Relaxed crystal structures

AlSi31C32 (P-43m), no spin, relaxed in r2SCAN:
{"group": "P-43m", "cell": {"a": 8.725}, "sites": [["Al", "1a", 0, 0, 0], ["Si", "1b", 0.5, 0.5, 0.5], ["Si", "3c", 0, 0.5, 0.5], ["Si", "3d", 0.5, 0, 0], ["Si", "12i", 0.25, 0.25, 0.0013], ["Si", "12i", 0.2499, 0.2499, 0.5], ["C", "4e", 0.1308, 0.1308, 0.1308], ["C", "4e", 0.625, 0.625, 0.625], ["C", "12i", 0.125, 0.125, 0.625], ["C", "12i", 0.624, 0.624, 0.125]]}
